Relaxed structures from a DFT study of Te on Si's site at the 90° Shockley partial in Si (Fd-3m)

They can include metastable forms and reference structures, such as a clean host or a free molecule. Learned potentials proposed many of the starting structures, and made any amorphous part.

The defect in the dipole's cell (Si575Te, charge +2), relaxed in r2SCAN:
576
Lattice="18.8602 -18.9094 0.0129 21.0645 18.9094 -0.0214 0 0 15.3992" pbc="T T T"
Si 19.642 -16.149 0.016
Si 21.83 -15.348 0.018
Si 15.073 -12.993 0.013
Si 21.738 -12.992 0.014
Si 17.295 -12.201 0.016
Si 23.923 -12.165 0.013
Si 10.548 -9.862 0.015
Si 17.26 -9.837 0.013
Si 23.896 -9.824 0.012
Si 19.486 -9.055 0.013
Si 19.511 -6.696 0.014
Si 26.123 -6.708 0.01
Si 28.341 -5.964 0.032
Si 8.26 -5.882 0.009
Si 15.068 -5.897 0.007
Si 21.739 -5.911 0.014
Si 21.829 -3.553 0.016
Si 15.164 -3.531 0.006
Si 3.682 -2.756 0.018
Si 17.437 -2.757 0.008
Si 24.064 -2.771 0.028
Si 17.729 -0.408 0.016
Si 1.084 0.398 0.025
Si 19.965 0.403 0.001
Si 34.022 2.709 0.01
Si 7.339 2.79 0.002
Si 20.249 2.751 0.01
Si 13.741 2.894 0.018
Si 29.34 3.432 0.049
Si 15.95 3.604 0.01
Si 22.495 3.554 0.013
Si 36.232 3.553 0.001
Si 29.361 5.835 0.019
Si 16.015 5.939 0.011
Si 22.612 5.911 0.007
Si 31.611 6.645 -0.002
Si 18.224 6.712 0.005
Si 24.855 6.687 0.01
Si 11.647 9.058 -0.007
Si 18.249 9.057 0.005
Si 24.892 9.053 0.003
Si 13.853 9.816 0.026
Si 27.128 9.831 0.013
Si 20.456 9.851 -0.001
Si 20.425 12.206 -0.005
Si 27.104 12.207 0
Si 16.028 12.937 -0.012
Si 22.633 12.997 -0.007
Si 22.54 15.355 -0.01
Si 18.115 16.134 -0.014
Si 28.412 -3.618 0.085
Si 30.616 -2.866 0.149
Si 3.35 -0.397 0.078
Si 7.629 0.428 0.071
Si 26.55 0.448 0.12
Si 13.838 12.147 0.06
Si 13.346 0.612 0.265
Si 31.14 -0.623 0.647
Si 11.133 0.616 1.256
Si 33.346 -0.609 1.653
Si 11.718 -3.424 1.806
Si 10.576 2.867 1.761
Si 16.328 -16.144 1.938
Si 18.529 -15.343 1.942
Si 18.424 -12.987 1.938
Si 25.023 -12.961 1.924
Si 13.9 -12.252 1.936
Si 20.631 -12.199 1.937
Si 13.893 -9.861 1.929
Si 20.595 -9.844 1.935
Si 27.186 -9.824 1.911
Si 16.133 -9.063 1.94
Si 29.406 -9.107 1.93
Si 9.432 -9.038 1.942
Si 22.804 -9.047 1.938
Si 29.409 -6.789 1.945
Si 16.163 -6.687 1.943
Si 22.827 -6.698 1.938
Si 9.435 -6.634 1.929
Si 18.409 -5.91 1.941
Si 25.044 -5.921 1.934
Si 11.687 -5.823 1.869
Si 25.128 -3.571 1.947
Si 4.835 -3.533 1.947
Si 18.507 -3.547 1.945
Si 33.757 -2.898 1.923
Si 20.756 -2.755 1.942
Si 14.055 -2.701 1.91
Si 21.007 -0.402 1.932
Si 23.263 0.411 1.919
Si 37.718 0.406 1.909
Si 4.075 2.76 1.933
Si 16.962 2.754 1.94
Si 23.599 2.755 1.931
Si 32.742 3.392 1.927
Si 19.186 3.549 1.938
Si 25.887 3.516 1.948
Si 6.226 3.606 1.905
Si 12.71 3.728 1.923
Si 32.723 5.806 1.919
Si 19.294 5.904 1.932
Si 25.983 5.891 1.929
Si 12.734 6.035 1.933
Si 14.949 6.735 1.937
Si 21.516 6.703 1.932
Si 8.341 6.763 1.864
Si 28.268 9.034 1.936
Si 14.957 9.061 1.947
Si 21.555 9.062 1.927
Si 17.155 9.846 1.93
Si 23.779 9.85 1.926
Si 17.123 12.189 1.927
Si 23.757 12.214 1.922
Si 19.314 12.988 1.921
Si 25.98 13.01 1.925
Si 19.218 15.338 1.912
Si 21.402 16.144 1.913
Si 21.087 18.502 1.922
Si 31.599 -6.02 2.019
Si 27.34 -2.8 1.979
Si 7.058 -2.705 1.956
Si 14.525 -0.374 2.012
Si 27.619 -0.447 1.957
Si 4.48 0.414 1.999
Si 16.742 0.401 1.966
Si 30.393 2.653 2.033
Si 28.25 6.633 1.96
Si 31.587 -3.696 2.087
Si 6.792 -0.339 2.106
Si 29.819 0.347 2.31
Si 11.232 -0.342 3.463
Si 34.263 0.341 3.666
Si 9.467 3.682 3.696
Si 26.088 -9.076 3.842
Si 12.777 -9.03 3.846
Si 12.791 -6.63 3.825
Si 10.658 -2.649 3.754
Si 24.285 -0.409 3.843
Si 36.574 -0.417 3.775
Si 1.106 0.406 3.843
Si 26.497 0.383 3.823
Si 33.993 2.706 3.824
Si 13.682 2.782 3.83
Si 36.216 3.535 3.832
Si 9.449 6.006 3.766
Si 24.909 9.069 3.847
Si 20.417 12.195 3.846
Si 27.148 12.256 3.845
Si 22.623 12.987 3.845
Si 22.523 15.343 3.838
Si 18.114 16.146 3.833
Si 19.649 -16.146 3.867
Si 21.834 -15.342 3.869
Si 15.067 -13.009 3.856
Si 21.734 -12.993 3.863
Si 17.291 -12.213 3.86
Si 23.926 -12.197 3.859
Si 10.548 -9.867 3.862
Si 23.888 -9.855 3.858
Si 17.262 -9.849 3.859
Si 19.487 -9.063 3.86
Si 19.516 -6.703 3.86
Si 26.092 -6.749 3.857
Si 28.306 -6.049 3.859
Si 15.052 -5.87 3.866
Si 21.74 -5.909 3.861
Si 8.323 -5.802 3.863
Si 28.337 -3.742 3.876
Si 21.839 -3.554 3.86
Si 34.824 -3.613 3.876
Si 15.122 -3.494 3.873
Si 8.311 -3.387 3.853
Si 3.658 -2.766 3.863
Si 24.063 -2.762 3.861
Si 17.415 -2.744 3.872
Si 3.337 -0.406 3.869
Si 17.709 -0.395 3.931
Si 13.428 0.425 3.904
Si 19.975 0.402 3.892
Si 26.987 2.707 3.886
Si 20.26 2.752 3.862
Si 7.294 2.892 3.857
Si 15.898 3.552 3.86
Si 22.508 3.551 3.858
Si 29.358 5.828 3.914
Si 15.992 5.902 3.86
Si 22.623 5.913 3.853
Si 31.611 6.639 3.852
Si 18.206 6.689 3.855
Si 24.868 6.694 3.853
Si 11.642 6.769 3.854
Si 18.239 9.038 3.85
Si 11.641 9.088 3.862
Si 13.858 9.81 3.877
Si 20.445 9.84 3.852
Si 27.15 9.864 3.853
Si 13.848 12.133 3.907
Si 16.024 12.954 3.859
Si 30.47 -2.876 4.016
Si 29.325 3.43 3.978
Si 7.703 0.602 4.123
Si 29.918 -0.625 4.516
Si 9.906 0.607 5.125
Si 27.711 -0.62 5.535
Si 10.443 2.85 5.629
Si 11.708 -3.434 5.74
Si 33.431 -0.431 5.7
Si 37.701 0.397 5.697
Si 8.356 6.744 5.716
Si 21.106 18.51 5.738
Si 16.304 -16.154 5.782
Si 18.512 -15.355 5.79
Si 18.414 -12.997 5.789
Si 25.022 -12.946 5.797
Si 13.945 -12.203 5.781
Si 20.623 -12.209 5.789
Si 20.586 -9.854 5.788
Si 13.916 -9.828 5.769
Si 27.194 -9.833 5.762
Si 22.794 -9.063 5.782
Si 29.399 -9.071 5.796
Si 9.431 -9.043 5.788
Si 16.151 -9.047 5.782
Si 16.178 -6.681 5.78
Si 22.814 -6.717 5.786
Si 29.401 -6.748 5.804
Si 9.434 -6.643 5.785
Si 31.605 -6.009 5.838
Si 18.423 -5.907 5.784
Si 25.024 -5.948 5.78
Si 11.681 -5.83 5.763
Si 4.821 -3.55 5.779
Si 25.087 -3.613 5.784
Si 18.526 -3.549 5.784
Si 27.295 -2.899 5.774
Si 20.775 -2.751 5.786
Si 33.711 -2.794 5.777
Si 7.029 -2.708 5.77
Si 14.015 -2.695 5.821
Si 21.056 -0.403 5.8
Si 4.319 0.408 5.82
Si 23.294 0.409 5.787
Si 16.948 2.749 5.788
Si 4.079 2.772 5.782
Si 23.595 2.758 5.785
Si 19.18 3.543 5.783
Si 25.867 3.537 5.785
Si 32.866 3.514 5.78
Si 6.236 3.629 5.801
Si 12.656 3.582 5.756
Si 12.702 5.926 5.764
Si 19.291 5.901 5.78
Si 25.972 5.903 5.782
Si 32.788 5.887 5.771
Si 14.915 6.69 5.784
Si 21.517 6.694 5.778
Si 28.228 6.672 5.806
Si 14.941 9.028 5.795
Si 21.555 9.053 5.774
Si 28.259 9.057 5.785
Si 17.146 9.815 5.775
Si 23.779 9.839 5.773
Si 17.127 12.156 5.768
Si 23.752 12.203 5.767
Si 19.31 12.988 5.768
Si 25.973 12.995 5.769
Si 19.222 15.344 5.76
Si 21.408 16.148 5.763
Si 31.59 -3.687 5.883
Si 6.527 -0.374 5.883
Si 16.58 0.408 5.854
Si 30.642 2.686 5.879
Si 14.259 -0.335 5.951
Si 31.249 0.38 6.139
Si 9.813 -0.373 7.309
Si 26.777 0.343 7.533
Si 10.408 -2.681 7.597
Si 24.454 -0.412 7.648
Si 34.529 0.375 7.59
Si 9.463 3.674 7.589
Si 9.441 5.997 7.643
Si 19.642 -16.149 7.716
Si 21.83 -15.348 7.718
Si 15.075 -12.992 7.711
Si 21.738 -12.991 7.713
Si 17.296 -12.2 7.715
Si 23.923 -12.164 7.713
Si 10.551 -9.858 7.714
Si 17.262 -9.835 7.712
Si 23.897 -9.823 7.71
Si 19.488 -9.053 7.712
Si 12.787 -9.049 7.696
Si 26.105 -9.045 7.687
Si 12.814 -6.664 7.675
Si 19.517 -6.692 7.714
Si 26.127 -6.706 7.701
Si 8.26 -5.881 7.709
Si 15.07 -5.896 7.706
Si 21.745 -5.904 7.711
Si 28.339 -5.942 7.724
Si 28.39 -3.597 7.726
Si 34.821 -3.637 7.673
Si 8.185 -3.509 7.698
Si 15.165 -3.53 7.707
Si 21.848 -3.545 7.713
Si 3.683 -2.756 7.718
Si 17.438 -2.756 7.708
Si 24.082 -2.752 7.701
Si 17.734 -0.407 7.719
Si 36.735 -0.411 7.656
Si 1.085 0.398 7.725
Si 19.972 0.401 7.702
Si 27.03 2.704 7.665
Si 34.025 2.709 7.704
Si 7.338 2.79 7.701
Si 20.253 2.75 7.71
Si 13.74 2.894 7.719
Si 29.336 3.447 7.73
Si 15.949 3.605 7.71
Si 22.501 3.55 7.706
Si 36.233 3.553 7.699
Si 29.366 5.842 7.715
Si 16.014 5.939 7.711
Si 22.614 5.908 7.706
Si 11.645 6.737 7.684
Si 18.223 6.712 7.705
Si 24.857 6.686 7.705
Si 31.614 6.651 7.694
Si 11.645 9.059 7.691
Si 18.249 9.057 7.704
Si 24.893 9.052 7.703
Si 13.853 9.812 7.72
Si 27.128 9.832 7.712
Si 20.455 9.852 7.698
Si 13.84 12.142 7.743
Si 20.425 12.207 7.694
Si 27.104 12.207 7.7
Si 16.028 12.937 7.684
Si 22.633 12.997 7.693
Si 22.54 15.355 7.69
Si 18.114 16.134 7.683
Si 30.6 -2.864 7.839
Si 3.351 -0.397 7.778
Si 7.629 0.428 7.771
Si 13.344 0.612 7.966
Si 31.162 -0.624 8.305
Si 11.131 0.616 8.956
Si 33.35 -0.61 9.345
Si 11.718 -3.424 9.506
Si 10.576 2.867 9.461
Si 16.328 -16.144 9.637
Si 18.529 -15.343 9.642
Si 18.425 -12.987 9.637
Si 25.023 -12.961 9.624
Si 13.904 -12.249 9.635
Si 20.632 -12.198 9.637
Si 13.895 -9.858 9.628
Si 20.597 -9.842 9.634
Si 27.186 -9.823 9.608
Si 16.135 -9.061 9.639
Si 29.404 -9.106 9.628
Si 9.433 -9.037 9.641
Si 22.806 -9.045 9.636
Si 29.407 -6.786 9.628
Si 16.165 -6.685 9.642
Si 22.832 -6.695 9.634
Si 9.435 -6.633 9.629
Si 18.413 -5.908 9.639
Si 25.05 -5.917 9.626
Si 11.687 -5.822 9.569
Si 25.137 -3.566 9.622
Si 4.835 -3.533 9.647
Si 18.513 -3.544 9.644
Si 33.767 -2.898 9.617
Si 20.765 -2.751 9.633
Si 27.352 -2.79 9.649
Si 14.054 -2.701 9.61
Si 21.039 -0.4 9.621
Si 27.641 -0.439 9.565
Si 23.312 0.4 9.563
Si 37.718 0.406 9.606
Si 23.611 2.749 9.62
Si 4.075 2.76 9.633
Si 16.962 2.756 9.639
Si 32.753 3.399 9.621
Si 19.186 3.55 9.635
Si 25.901 3.509 9.6
Si 6.226 3.607 9.605
Si 12.709 3.729 9.623
Si 32.727 5.812 9.615
Si 19.294 5.904 9.63
Si 25.987 5.885 9.62
Si 12.734 6.036 9.632
Si 14.949 6.735 9.636
Si 21.517 6.702 9.628
Si 8.341 6.764 9.564
Si 28.268 9.036 9.636
Si 14.957 9.062 9.644
Si 21.555 9.061 9.626
Si 17.154 9.846 9.628
Si 23.779 9.85 9.625
Si 17.123 12.188 9.623
Si 23.757 12.214 9.622
Si 19.314 12.989 9.62
Si 25.98 13.01 9.625
Si 19.218 15.338 9.609
Si 21.402 16.144 9.612
Si 21.088 18.503 9.622
Si 31.606 -6.046 9.707
Si 31.608 -3.729 9.738
Si 7.058 -2.705 9.655
Si 14.525 -0.373 9.711
Si 4.48 0.414 9.699
Si 16.741 0.402 9.664
Si 30.403 2.68 9.71
Si 28.252 6.636 9.654
Si 6.793 -0.339 9.806
Si 29.84 0.373 9.933
Si 11.231 -0.342 11.163
Si 26.44 0.469 11.339
Si 34.265 0.341 11.36
Si 9.467 3.682 11.396
Si 26.092 -9.071 11.542
Si 12.778 -9.029 11.546
Si 12.791 -6.63 11.524
Si 28.358 -3.736 11.535
Si 24.07 -2.767 11.538
Si 10.658 -2.649 11.454
Si 24.264 -0.413 11.536
Si 36.577 -0.418 11.473
Si 1.106 0.407 11.542
Si 33.992 2.706 11.522
Si 13.682 2.782 11.529
Si 36.217 3.535 11.532
Si 22.511 3.55 11.544
Si 22.624 5.913 11.548
Si 9.449 6.006 11.465
Si 24.87 6.691 11.543
Si 18.238 9.039 11.55
Si 24.91 9.067 11.545
Si 20.416 12.195 11.546
Si 27.147 12.255 11.545
Si 22.622 12.987 11.544
Si 22.522 15.343 11.538
Si 18.117 16.146 11.532
Si 19.65 -16.144 11.567
Si 21.835 -15.341 11.569
Si 15.067 -13.009 11.556
Si 21.735 -12.99 11.562
Si 17.291 -12.213 11.56
Si 23.928 -12.194 11.558
Si 10.549 -9.865 11.561
Si 23.891 -9.85 11.557
Si 17.262 -9.848 11.559
Si 19.488 -9.062 11.559
Si 19.517 -6.702 11.559
Si 26.097 -6.74 11.55
Si 28.32 -6.052 11.557
Si 15.053 -5.87 11.564
Si 21.744 -5.909 11.557
Si 8.323 -5.802 11.563
Si 21.838 -3.553 11.556
Si 34.829 -3.616 11.572
Si 15.123 -3.493 11.571
Si 8.31 -3.387 11.553
Si 3.658 -2.765 11.562
Si 17.416 -2.743 11.569
Si 3.337 -0.405 11.568
Si 17.713 -0.394 11.624
Si 13.427 0.425 11.603
Si 19.982 0.401 11.573
Si 20.262 2.752 11.557
Si 26.989 2.76 11.574
Si 7.294 2.892 11.557
Si 15.898 3.553 11.559
Si 29.36 5.836 11.611
Si 15.992 5.904 11.56
Si 31.614 6.64 11.551
Si 18.205 6.689 11.554
Si 11.642 6.768 11.554
Si 11.641 9.088 11.56
Si 13.86 9.807 11.577
Si 20.445 9.84 11.551
Si 27.15 9.863 11.553
Si 13.852 12.128 11.606
Si 16.027 12.952 11.558
Si 30.528 -2.941 11.695
Si 29.338 3.436 11.665
Si 7.703 0.602 11.823
Si 30.246 -0.645 12.039
Si 9.906 0.607 12.825
Te 27.771 -0.545 13.31
Si 10.444 2.851 13.329
Si 11.708 -3.434 13.439
Si 33.452 -0.434 13.402
Si 37.7 0.398 13.397
Si 8.356 6.745 13.415
Si 21.106 18.51 13.438
Si 16.303 -16.153 13.482
Si 18.512 -15.355 13.49
Si 18.414 -12.996 13.488
Si 25.023 -12.945 13.497
Si 13.943 -12.206 13.481
Si 20.624 -12.208 13.488
Si 20.586 -9.852 13.487
Si 13.914 -9.83 13.469
Si 27.195 -9.832 13.462
Si 22.796 -9.064 13.482
Si 29.401 -9.074 13.495
Si 9.431 -9.045 13.488
Si 16.15 -9.049 13.481
Si 29.407 -6.752 13.507
Si 16.177 -6.682 13.479
Si 22.809 -6.717 13.485
Si 9.434 -6.643 13.485
Si 25.027 -5.957 13.481
Si 31.614 -6.022 13.543
Si 18.422 -5.908 13.483
Si 11.681 -5.831 13.463
Si 4.82 -3.55 13.478
Si 25.047 -3.613 13.486
Si 18.524 -3.55 13.481
Si 27.306 -3.083 13.497
Si 20.774 -2.752 13.483
Si 33.724 -2.799 13.479
Si 7.028 -2.708 13.47
Si 14.015 -2.695 13.519
Si 21.041 -0.402 13.492
Si 4.319 0.408 13.52
Si 16.582 0.408 13.548
Si 23.273 0.424 13.474
Si 16.949 2.749 13.486
Si 4.08 2.772 13.482
Si 23.582 2.769 13.483
Si 19.182 3.543 13.479
Si 25.851 3.545 13.483
Si 32.865 3.51 13.481
Si 6.236 3.629 13.5
Si 12.656 3.582 13.456
Si 12.703 5.926 13.464
Si 19.292 5.901 13.478
Si 25.97 5.911 13.481
Si 32.785 5.884 13.472
Si 14.915 6.691 13.486
Si 21.518 6.693 13.475
Si 28.229 6.669 13.507
Si 14.941 9.03 13.499
Si 21.555 9.053 13.473
Si 28.259 9.055 13.485
Si 17.146 9.815 13.476
Si 23.779 9.838 13.472
Si 17.127 12.156 13.47
Si 23.752 12.202 13.466
Si 19.31 12.988 13.469
Si 25.973 12.995 13.468
Si 19.221 15.344 13.461
Si 21.408 16.148 13.463
Si 31.608 -3.703 13.602
Si 6.527 -0.374 13.582
Si 14.26 -0.334 13.649
Si 30.634 2.685 13.577
Si 31.273 0.386 13.868
Si 9.813 -0.373 15.009
Si 10.408 -2.681 15.296
Si 34.53 0.377 15.302
Si 9.463 3.674 15.288
Si 9.441 5.997 15.342
Si 12.785 -9.052 15.396
Si 26.104 -9.048 15.388
Si 12.812 -6.667 15.374
Si 34.821 -3.637 15.384
Si 8.185 -3.509 15.397
Si 24.327 -0.422 15.376
Si 36.737 -0.411 15.358
Si 27.007 2.76 15.386
Si 11.646 6.736 15.384
